Relaxed crystal structures

TmCuGa3 (I4mm), relaxed in r2SCAN:
{"group": "I4mm", "cell": {"a": 3.992, "c": 10.756}, "sites": [["Tm", "2a", 0, 0, 0], ["Cu", "2a", 0, 0, 0.3827], ["Ga", "2a", 0, 0, 0.598], ["Ga", "4b", 0, 0.5, 0.2535]]}
